Relaxed structures: I4/mmm Gd2BiO2(001) on Pnma GdScO3(001)

6 cells of Gd2BiO2(001) on 2 of GdScO3(001), with [010] along [010]; the film is strained by +1.9% and −1.4% in the plane and +0.0% along its normal. The learned potential PET-MAD placed the film on the substrate, for up to three pairs of terminations. DFT then relaxed up to 6 Å on each side of the interface, with the rest of the substrate held and the rest of the film rigid, and the same atoms of each slab alone.

The strained slab of I4/mmm Gd2BiO2(001) alone (12 Bi, 24 Gd and 24 O atoms), relaxed in r2SCAN+rVV10:
60
Lattice="0 7.9097 0 -11.4804 0 0 0 0 25.6" pbc="T T F"
Gd -8.313 3.896 7.204
Gd -4.487 3.896 7.204
Gd -0.66 3.896 7.204
Gd -8.313 7.85 7.204
Gd -4.487 7.85 7.204
Gd -0.66 7.85 7.204
O -8.313 1.918 8.162
O -4.487 1.918 8.162
O -0.66 1.918 8.162
O -10.227 3.896 8.236
O -6.4 3.896 8.236
O -2.573 3.896 8.236
O -8.313 5.873 8.162
O -4.487 5.873 8.162
O -0.66 5.873 8.162
O -10.227 7.85 8.236
O -6.4 7.85 8.236
O -2.573 7.85 8.236
Gd -10.227 1.918 9.455
Gd -6.4 1.918 9.455
Gd -2.573 1.918 9.455
Gd -10.227 5.873 9.455
Gd -6.4 5.873 9.455
Gd -2.573 5.873 9.455
Bi -8.313 3.895 11.489
Bi -4.486 3.895 11.489
Bi -0.659 3.895 11.489
Bi -8.313 7.85 11.489
Bi -4.486 7.85 11.489
Bi -0.659 7.85 11.489
Gd -10.239 1.917 13.687
Gd -6.413 1.917 13.687
Gd -2.586 1.917 13.687
Gd -10.239 5.872 13.687
Gd -6.413 5.872 13.687
Gd -2.586 5.872 13.687
O -10.238 3.895 14.737
O -6.411 3.895 14.737
O -2.584 3.895 14.737
O -10.238 7.85 14.737
O -6.411 7.85 14.737
O -2.584 7.85 14.737
O -8.323 1.918 14.794
O -4.496 1.918 14.794
O -0.669 1.918 14.794
O -8.323 5.873 14.794
O -4.496 5.873 14.794
O -0.669 5.873 14.794
Gd -8.327 3.895 15.865
Gd -4.5 3.895 15.865
Gd -0.673 3.895 15.865
Gd -8.327 7.85 15.865
Gd -4.5 7.85 15.865
Gd -0.673 7.85 15.865
Bi -10.236 1.917 18.323
Bi -6.41 1.917 18.323
Bi -2.583 1.917 18.323
Bi -10.236 5.872 18.323
Bi -6.41 5.872 18.323
Bi -2.583 5.872 18.323

The interface (12 Bi, 52 Gd, 108 O and 28 Sc atoms), relaxed in r2SCAN+rVV10:
200
Lattice="0 7.9097 0 -11.4804 0 0 0 0 44.8" pbc="T T F"
O -9.386 0.186 6.987
O -3.645 0.186 6.987
O -9.389 3.765 6.981
O -3.649 3.765 6.981
O -11.149 5.931 7.242
O -5.408 5.931 7.242
Gd -8.39 1.98 7.713
Gd -2.65 1.98 7.713
Sc -11.256 3.996 7.757
Sc -5.516 3.996 7.757
Gd -8.874 5.934 7.761
Gd -3.134 5.934 7.761
Sc -11.255 7.867 7.763
Sc -5.515 7.867 7.763
O -6.112 1.976 8.033
O -0.372 1.976 8.033
O -7.402 4.5 8.826
O -1.661 4.5 8.826
O -7.397 7.359 8.828
O -1.657 7.359 8.828
O -10.391 4.39 9.515
O -4.651 4.39 9.515
O -10.386 7.461 9.513
O -4.645 7.461 9.513
O -8.949 1.977 9.783
O -3.209 1.977 9.783
Gd -6.106 5.927 10.294
Gd -0.365 5.927 10.294
Sc -8.571 3.97 10.456
Sc -2.831 3.97 10.456
Sc -8.569 7.892 10.457
Sc -2.829 7.892 10.457
Gd -11.106 1.979 10.569
Gd -5.366 1.979 10.569
O -8.273 5.932 11.161
O -2.533 5.932 11.161
O -6.858 0.579 11.499
O -1.118 0.579 11.499
O -6.858 3.38 11.498
O -1.118 3.38 11.498
O -9.724 0.512 12.114
O -3.983 0.512 12.114
O -9.724 3.443 12.114
O -3.983 3.443 12.114
O -11.181 5.932 12.475
O -5.441 5.932 12.475
Gd -8.252 1.977 13.055
Gd -2.512 1.977 13.055
Sc -5.74 0 13.155
Sc 0 0 13.155
Sc -5.74 3.955 13.155
Sc 0 3.955 13.155
Gd -8.968 5.932 13.254
Gd -3.228 5.932 13.254
O -6.04 1.977 13.835
O -0.299 1.977 13.835
O -7.497 4.467 14.195
O -1.757 4.467 14.195
O -7.497 7.398 14.195
O -1.757 7.398 14.195
O -10.367 4.467 14.839
O -4.627 4.467 14.839
O -10.367 7.398 14.839
O -4.627 7.398 14.839
O -8.91 1.977 15.2
O -3.169 1.977 15.2
Gd -6.098 5.932 15.781
Gd -0.358 5.932 15.781
Sc -8.61 0 15.88
Sc -2.87 0 15.88
Sc -8.61 3.955 15.88
Sc -2.87 3.955 15.88
Gd -11.122 1.977 15.98
Gd -5.382 1.977 15.98
O -8.311 5.932 16.56
O -2.571 5.932 16.56
O -6.854 0.512 16.921
O -1.113 0.512 16.921
O -6.854 3.443 16.921
O -1.113 3.443 16.921
O -9.724 0.512 17.565
O -3.983 0.512 17.565
O -9.724 3.443 17.565
O -3.983 3.443 17.565
O -11.181 5.932 17.926
O -5.441 5.932 17.926
Gd -8.252 1.977 18.506
Gd -2.512 1.977 18.506
Sc -5.74 0 18.606
Sc 0 0 18.606
Sc -5.74 3.955 18.606
Sc 0 3.955 18.606
Gd -8.968 5.932 18.705
Gd -3.228 5.932 18.705
O -6.04 1.977 19.286
O -0.299 1.977 19.286
O -7.497 4.467 19.647
O -1.757 4.467 19.647
O -7.497 7.398 19.647
O -1.757 7.398 19.647
O -10.299 4.506 20.235
O -10.3 7.359 20.235
O -4.629 4.454 20.297
O -4.629 7.411 20.297
O -8.918 1.977 20.722
O -3.137 1.977 20.671
Gd -0.386 5.932 21.212
Sc -2.849 0.017 21.34
Sc -2.849 3.937 21.34
Sc -8.64 3.969 21.307
Gd -6.056 5.932 21.252
Sc -8.64 7.896 21.307
Gd -5.355 1.977 21.445
Gd -11.152 1.977 21.477
O -8.265 5.932 22.02
O -2.647 5.932 21.98
O -0.93 0.227 22.075
O -0.93 3.727 22.075
O -6.87 0.484 22.388
O -6.87 3.47 22.388
O -4.063 0.558 22.989
O -4.062 3.397 22.99
O -9.676 0.411 23.101
O -9.676 3.542 23.1
O -11.15 5.932 23.49
O -5.442 5.932 23.543
Gd -8.226 1.977 23.888
Sc -0.206 3.95 23.949
Sc -5.775 0.05 24.025
Sc -0.206 0.004 23.95
Sc -5.775 3.904 24.026
O -0.488 1.977 24.128
Gd -8.973 5.932 24.059
Gd -3.134 5.932 24.12
Gd -2.753 1.978 24.355
O -6.037 1.977 24.571
O -2.018 4.169 24.709
O -2.019 7.696 24.71
O -7.662 4.229 25.076
O -7.662 7.634 25.077
Bi -4.245 4.001 26.932
Bi -4.247 7.854 26.931
Bi -10.992 4.314 26.991
Bi -10.995 7.543 26.993
Bi -7.368 4.01 27.172
Bi -7.365 7.845 27.173
Gd -1.744 1.971 29.175
Gd -1.7 5.926 29.195
Gd -9.407 1.971 29.253
Gd -5.519 1.972 29.322
Gd -9.391 5.927 29.355
Gd -5.529 5.926 29.367
O -1.734 0.006 30.274
O -11.332 1.971 30.349
O -1.734 3.936 30.274
O -9.377 0.023 30.397
O -5.555 0.008 30.426
O -7.481 1.971 30.371
O -3.597 1.971 30.403
O -9.377 3.92 30.396
O -5.555 3.934 30.427
O -3.597 5.926 30.431
O -11.33 5.926 30.462
O -7.459 5.926 30.482
Gd -11.326 0.012 31.499
Gd -11.325 3.931 31.499
Gd -3.601 3.949 31.522
Gd -3.602 7.903 31.522
Gd -7.475 0.013 31.57
Gd -7.475 3.929 31.569
Bi -9.381 1.971 33.692
Bi -5.554 1.971 33.692
Bi -1.727 1.971 33.692
Bi -9.381 5.926 33.692
Bi -5.554 5.926 33.692
Bi -1.727 5.926 33.692
Gd -11.301 3.951 35.734
Gd -7.474 3.951 35.734
Gd -3.647 3.951 35.734
Gd -11.301 7.906 35.734
Gd -7.474 7.906 35.734
Gd -3.647 7.906 35.734
O -11.298 1.974 36.923
O -7.471 1.974 36.923
O -3.644 1.974 36.923
O -11.298 5.929 36.923
O -7.471 5.929 36.923
O -3.644 5.929 36.923
O -9.383 3.95 36.989
O -5.556 3.95 36.989
O -1.73 3.95 36.989
O -9.383 7.905 36.989
O -5.556 7.905 36.989
O -1.73 7.905 36.989
Gd -9.384 1.974 37.902
Gd -5.557 1.974 37.902
Gd -1.731 1.974 37.902
Gd -9.384 5.929 37.902
Gd -5.557 5.929 37.902
Gd -1.731 5.929 37.902

The strained slab of I4/mmm Gd2BiO2(001) alone (12 Bi, 24 Gd and 24 O atoms), relaxed in r2SCAN+rVV10:
60
Lattice="0 7.9097 0 -11.4804 0 0 0 0 25.6" pbc="T T F"
Bi -11.06 4.369 7.097
Bi -7.803 4.369 7.134
Bi -11.056 7.439 7.084
Bi -7.803 7.437 7.122
Bi -3.519 4.366 7.298
Bi -3.52 7.467 7.297
Gd -5.504 1.968 9.645
Gd -9.363 1.968 9.688
Gd -1.752 1.968 9.665
Gd -5.51 5.921 9.694
Gd -1.738 5.921 9.745
Gd -9.37 5.92 9.808
O -9.367 0.027 10.817
O -5.541 0.016 10.774
O -1.713 0.022 10.803
O -11.29 1.967 10.762
O -7.439 1.966 10.764
O -3.633 1.967 10.816
O -9.367 3.905 10.82
O -5.541 3.917 10.776
O -1.713 3.911 10.805
O -11.293 5.921 10.918
O -7.433 5.921 10.899
O -3.636 5.921 10.931
Gd -11.295 0.013 11.964
Gd -7.432 0.007 11.95
Gd -3.634 0 11.953
Gd -11.295 3.92 11.966
Gd -7.432 3.925 11.952
Gd -3.634 3.933 11.955
Bi -9.368 1.966 14.126
Bi -5.541 1.966 14.126
Bi -1.714 1.966 14.126
Bi -9.368 5.921 14.126
Bi -5.541 5.921 14.126
Bi -1.714 5.921 14.126
Gd -11.288 3.946 16.168
Gd -7.461 3.946 16.168
Gd -3.634 3.946 16.168
Gd -11.288 7.901 16.168
Gd -7.461 7.901 16.168
Gd -3.634 7.901 16.168
O -11.285 1.969 17.358
O -7.458 1.969 17.358
O -3.631 1.969 17.358
O -9.37 3.945 17.423
O -5.543 3.945 17.423
O -1.717 3.945 17.423
O -11.285 5.924 17.358
O -7.458 5.924 17.358
O -3.631 5.924 17.358
O -9.37 7.9 17.423
O -5.543 7.9 17.423
O -1.717 7.9 17.423
Gd -9.371 1.969 18.337
Gd -5.544 1.969 18.337
Gd -1.717 1.969 18.337
Gd -9.371 5.924 18.337
Gd -5.544 5.924 18.337
Gd -1.717 5.924 18.337
